Relaxed structures: amorphous B70Mg30 oxide

A learned potential made each cell by melting and quenching, and DFT then relaxed it at 0 K.

A cell of the glass, with its volume free (B30Mg13O58), relaxed in r2SCAN+rVV10:
101
Lattice="10.3536 0 0 0 10.3536 0 0 0 10.3536" pbc="T T T"
O 0.693 8.092 0.017
O 2.368 0.829 0.138
B 3.42 5.806 0.152
O 2.098 6.229 0.182
B 3.314 1.818 0.308
O 5.812 3.551 0.328
B 5.863 10.248 0.316
O 4.425 6.674 0.481
Mg 6.125 5.529 0.561
B 1.614 7.362 0.713
O 5.946 1.165 0.78
O 10.088 2.564 0.767
O 5.743 9.082 0.944
B 6.179 2.466 1.108
O 3.551 2.338 1.565
Mg 9.313 0.675 1.688
B 0.596 2.668 1.781
O 2.049 7.9 1.903
O 1.586 3.571 1.994
O 6.42 6.344 2.234
Mg 4.855 7.918 2.247
O 6.869 2.67 2.312
B 2.9 3.254 2.365
O 10.294 9.025 2.451
B 1.311 8.727 2.715
O 3.901 9.887 2.745
O 7.648 0.392 2.75
O 0.441 1.616 2.779
B 9.414 8.099 3.023
B 6.88 1.542 3.231
O 9.912 6.835 3.248
O 8.169 8.435 3.335
B 5.784 5.987 3.376
O 3.451 3.726 3.5
O 4.536 6.531 3.648
B 7.434 9.592 3.594
B 4.975 10.198 3.631
O 5.521 1.191 3.713
O 6.012 9.201 3.677
O 1.82 9.263 3.825
B 2.983 10.061 3.87
O 2.485 1.161 4.025
B 1.218 1.65 3.951
O 9.671 4.636 4.222
Mg 7.819 3.924 4.332
O 6.362 5.156 4.31
B 9.513 5.975 4.252
O 7.641 2.009 4.463
Mg 4.096 2.25 4.697
Mg 3.674 5.233 4.84
O 4.021 9.992 4.948
O 0.734 2.348 5.027
O 7.737 10.07 5.076
B 7.901 1.032 5.401
O 8.898 6.533 5.383
O 1.867 5.712 5.689
Mg 5.969 9.379 5.68
Mg 0.659 4.169 5.821
Mg 6.939 6.053 5.96
O 4.135 3.529 6.155
B 1.562 6.914 6.264
O 5.854 7.628 6.304
O 2.282 8.042 6.313
O 0.614 0.394 6.352
B 0.738 1.694 6.374
O 7.576 4.175 6.383
O 8.255 1.39 6.666
O 4.76 5.664 6.711
B 9.409 6.382 6.761
O 0.275 7.122 6.924
O 5.296 0.203 7.056
B 4.638 4.297 7.148
B 4.929 7.016 7.1
Mg 3.589 9.316 7.063
B 8.585 4.115 7.24
O 9.692 4.948 7.169
Mg 0.792 9.09 7.202
O 0.806 2.677 7.317
O 8.211 6.761 7.529
B 7.752 2.05 7.748
O 4.289 7.677 8.07
B 5.863 0.548 8.214
O 8.567 3.11 8.247
O 6.683 1.647 8.427
O 5.117 4.017 8.379
O 2.311 9.856 8.436
O 9.725 8.949 8.696
B 8.022 6.744 8.888
Mg 0.006 2.638 9.144
O 0.4 0.663 9.267
O 5.717 10.034 9.27
B 1.796 0.293 9.351
O 6.81 6.641 9.439
B 9.667 10.143 9.469
O 3.977 2.271 9.572
B 4.598 3.57 9.632
B 9.983 7.87 9.573
Mg 5.354 8.004 9.65
O 9.171 6.81 9.687
O 3.62 4.518 10.16
O 8.725 0.018 10.338

A cell of the glass, with its volume free (B30Mg13O58), relaxed in r2SCAN+rVV10:
101
Lattice="10.6222 0 0 0 10.6222 0 0 0 10.6222" pbc="T T T"
O 7.27 0.855 0.013
B 1.385 3.995 0.01
O 9.05 4.927 0.112
O 2.424 3.156 0.194
B 7.688 5.21 0.21
B 3.845 3.532 0.314
O 9.554 0.13 0.409
O 1.476 5.365 0.421
O 1.012 7.693 0.473
O 6.968 3.013 0.981
O 4.578 7.164 1.104
O 1.975 9.617 1.256
B 7.222 1.615 1.372
Mg 3.414 0.281 1.46
O 7.208 5.284 1.51
B 1.852 8.283 1.501
B 9.613 0.944 1.596
Mg 3.199 5.78 1.633
O 4.318 3.57 1.7
B 6.911 4.025 1.935
O 8.52 1.571 1.998
O 6.176 1.045 2.144
O 0.206 1.048 2.213
O 2.443 7.551 2.443
O 4.7 9.924 2.536
O 3.15 1.728 2.714
B 4.039 2.722 2.723
B 5.966 10.404 2.659
Mg 4.336 8.086 2.788
B 0.298 0.098 3.233
O 6.983 9.663 3.24
O 6.693 3.839 3.271
O 10.113 9.689 3.3
O 2.962 5.112 3.465
O 5.774 7.645 3.949
B 6.906 8.437 3.916
O 4.619 2.933 4.012
O 1.289 0.369 4.205
B 5.714 3.757 4.19
B 2.93 5.736 4.556
Mg 2.869 1.635 4.67
O 7.957 7.959 4.66
Mg 9.425 9.171 4.995
O 5.797 4.551 5.313
B 1.696 10.192 5.279
Mg 6.61 6.674 5.448
O 3 6.417 5.602
O 0.808 9.213 5.755
O 2.894 10.525 5.774
O 2.339 3.024 6.021
O 8.626 0.009 6.168
O 6.43 9.618 6.252
O 8.897 2.444 6.695
B 1.169 2.742 6.664
B 6.306 4.458 6.669
B 7.321 10.546 6.656
O 0.9 1.415 6.946
B 1.073 8.35 6.861
O 7.104 5.496 6.962
O 5.484 7.576 6.954
O 0.263 3.693 7.121
O 10.617 7.535 7.136
B 5.518 8.953 7.076
B 8.71 1.153 7.25
Mg 3.808 3.316 7.377
Mg 3.554 7.002 7.374
B 9.601 3.318 7.46
O 5.799 3.519 7.493
O 2.211 8.424 7.557
O 7.27 0.861 7.659
Mg 2.989 10.363 7.794
O 4.826 9.622 8.006
B 0.395 0.815 8.107
O 3.654 1.576 8.245
O 3.432 5.063 8.173
O 9.65 0.829 8.307
Mg 6.745 6.707 8.506
O 8.593 7.446 8.547
B 10.211 7.377 8.479
O 8.998 3.784 8.635
O 1.279 0.191 8.902
B 8.853 8.654 9.128
O 10.204 8.721 9.2
O 0.205 6.364 9.274
Mg 6.492 3.323 9.36
B 3.83 5.532 9.36
O 4.145 6.89 9.384
B 4.109 1.522 9.503
O 8.004 9.628 9.541
Mg 5.84 9.998 9.663
B 9.662 4.169 9.783
O 6.855 5.223 9.778
O 4.666 2.72 10.036
O 0.245 3.559 10.044
O 6.055 8.062 10.025
O 4.196 0.391 10.273
B 8.344 0.072 10.36
Mg 0.67 9.784 10.419
B 0.846 6.486 10.468
B 4.972 7.401 10.477
O 3.992 4.915 10.555

A cell of the glass, with its volume free (B30Mg12O57), relaxed in r2SCAN+rVV10:
99
Lattice="10.0248 0 0 0 10.0248 0 0 0 10.0248" pbc="T T T"
B 0.963 0.996 0.111
B 7.933 1.413 0.245
O 1.897 7.368 0.217
Mg 0.043 8.195 0.216
B 5.783 4.023 0.332
O 1.949 1.951 0.384
O 2.725 5.111 0.62
O 6.795 0.889 0.751
O 4.721 3.273 0.836
O 8.902 2.123 0.864
O 6.091 5.218 0.889
O 0.728 9.941 0.92
O 3.436 9.008 1.026
O 4.698 7.034 1.336
Mg 9.54 5.349 1.537
O 9.126 7.28 1.654
B 5.598 6.14 1.777
B 2.352 4.815 1.854
B 4.249 8.239 1.948
B 8.757 2.697 2.143
B 4.372 3.332 2.132
O 8.346 4.001 2.293
Mg 1.923 9.466 2.444
Mg 6.972 9.995 2.478
O 3.144 3.818 2.572
O 1.332 5.347 2.554
O 5.305 8.979 2.616
B 9.252 8.071 2.767
O 0.078 2.384 2.937
O 8.035 1.633 3.104
O 5.318 2.972 3.059
O 6.067 6.015 3.075
O 3.37 8.074 3.232
O 2.641 0.938 3.447
O 0.517 8.22 3.367
O 8.259 8.774 3.352
B 9.288 1.512 3.639
Mg 1.855 2.713 3.694
Mg 1.834 6.85 3.791
Mg 7.427 4.537 3.945
B 4.646 8.666 3.922
B 3.695 0.892 4.272
B 5.21 2.759 4.409
B 5.965 6.595 4.415
O 9.735 0.734 4.637
O 4.486 9.912 4.622
O 5.289 7.711 4.726
O 9.167 5.043 4.825
O 4.028 2.195 4.872
O 6.289 3.138 5.131
O 1.388 4.075 5.055
Mg 9.519 8.898 5.104
B 9.976 4.046 5.198
O 6.612 5.819 5.276
O 9.503 2.857 5.63
O 1.976 6.313 5.635
B 2.163 5 5.8
B 10 1.542 5.901
O 1.422 1.448 6.139
O 1.265 9.028 6.227
Mg 8.175 5.796 6.447
O 8.58 7.765 6.357
B 1.902 0.152 6.476
B 6.389 3.014 6.583
O 3.116 4.406 6.587
O 9.178 0.89 6.88
Mg 3.493 2.365 6.875
O 3.189 0.343 6.996
O 7.415 3.71 7.137
O 5.476 2.266 7.184
Mg 1.148 7.242 7.263
O 9.909 5.563 7.479
B 8.483 8.169 7.666
B 3.295 4.756 8.042
O 5.197 7.284 7.975
B 5.904 8.448 8.09
B 9.262 1.058 8.215
B 5.58 5.981 8.164
O 7.259 8.546 8.208
O 5.185 9.621 8.227
O 4.672 4.979 8.314
O 6.92 5.665 8.264
B 3.743 9.939 8.269
O 2.418 5.841 8.418
O 9.61 8.172 8.431
B 7.391 4.264 8.513
O 2.908 3.328 8.614
B 9.721 5.118 8.726
O 2.891 8.872 8.742
O 0.441 1.07 8.856
O 8.069 1.192 8.891
Mg 5.886 1.388 8.929
O 3.797 1.196 9.111
O 8.673 4.351 9.147
B 2.892 2.226 9.42
O 6.52 3.44 9.386
O 0.503 5.501 9.829
B 1.931 5.922 9.755
B 2.816 8.385 9.984

A cell of the glass, with its volume free (B30Mg13O58), relaxed in r2SCAN+rVV10:
101
Lattice="10.3294 0 0 0 10.3294 0 0 0 10.3294" pbc="T T T"
O 4.974 2.393 0.076
B 8.426 3.415 0.07
Mg 6.218 3.9 0.292
O 10.033 8.022 0.361
B 7.166 9.093 0.384
B 8.932 7.136 0.483
O 7.566 7.809 0.607
O 2.982 0.274 0.837
O 1.455 2.832 1.124
O 5.407 5.727 1.093
O 6.055 9.608 1.053
O 7.955 3.887 1.241
Mg 4.794 0.997 1.355
B 4.191 5.85 1.456
O 2.992 5.894 1.793
O 9.023 6.444 1.855
B 0.682 2.939 2.196
Mg 6.88 6.737 2.291
B 5.774 9.238 2.406
Mg 2.295 0.721 2.617
O 3.725 2.016 2.696
O 0.232 4.072 2.783
B 9.509 7.287 2.835
O 0.41 1.632 2.879
O 5.617 8.059 2.893
O 5.254 3.75 3.03
O 5.631 0.155 3.091
Mg 8.547 4.234 3.058
B 3.994 3.2 3.224
Mg 1.648 5.409 3.153
O 0.504 7.288 3.238
O 0.875 9.741 3.222
B 10.229 0.429 3.285
O 8.563 8.084 3.415
O 6.919 5.336 3.622
O 9.01 0.101 3.789
B 5.771 4.705 3.935
O 7.817 2.642 4.002
O 3.061 3.928 3.958
B 0.81 8.506 4.041
O 3.548 10.168 4.138
B 4.89 0.154 4.297
B 8.894 9.059 4.45
O 2.877 6.105 4.72
O 2.118 8.349 4.667
Mg 7.413 0.917 4.931
B 3.579 4.769 5.05
B 3.091 7.369 5.028
O 4.994 4.951 5.055
O 10.158 8.708 5.078
B 8.364 3.023 5.184
O 9.097 4.228 5.165
B 3.106 9.366 5.24
O 7.862 9.289 5.438
O 5.516 0.311 5.463
O 4.06 8.199 5.541
O 2.551 2.011 6.186
O 8.238 2.183 6.241
O 0.13 5.865 6.239
O 2.968 4.374 6.317
B 9.428 4.99 6.306
O 2.798 10.015 6.424
B 2.064 0.83 6.699
B 2.219 3.247 6.699
Mg 0.022 7.753 6.842
B 7.916 8.851 6.757
Mg 5.207 9.243 6.921
O 8.404 7.685 7.138
O 0.94 0.733 7.401
O 8.681 4.759 7.432
O 1.905 7.5 7.39
Mg 1.674 5.527 7.485
O 1.263 3.501 7.614
O 7.367 9.826 7.645
O 5.878 7.468 7.789
Mg 8.767 2.801 7.975
Mg 7.41 6.147 8.103
B 4.639 7.287 8.228
O 3.865 8.442 8.395
B 0.263 0.237 8.549
O 9.228 0.837 8.492
O 3.953 6.108 8.45
B 2.479 8.086 8.456
O 10.297 9.072 8.528
B 8.17 10.315 8.704
B 4.63 4.95 8.783
O 5.949 4.855 8.864
O 3.698 3.954 9.149
O 0.839 5.52 9.312
O 2.844 1.843 9.353
O 7.622 2.752 9.564
Mg 1.406 3.499 9.612
B 9.907 5.226 9.596
B 3.918 2.669 9.651
O 1.861 8.267 9.661
B 0.494 8.448 9.676
O 0.971 0.49 9.806
O 9.683 3.834 9.843
O 8.824 6.117 9.779
O 7.838 9.977 9.961
B 2.258 0.807 10.159
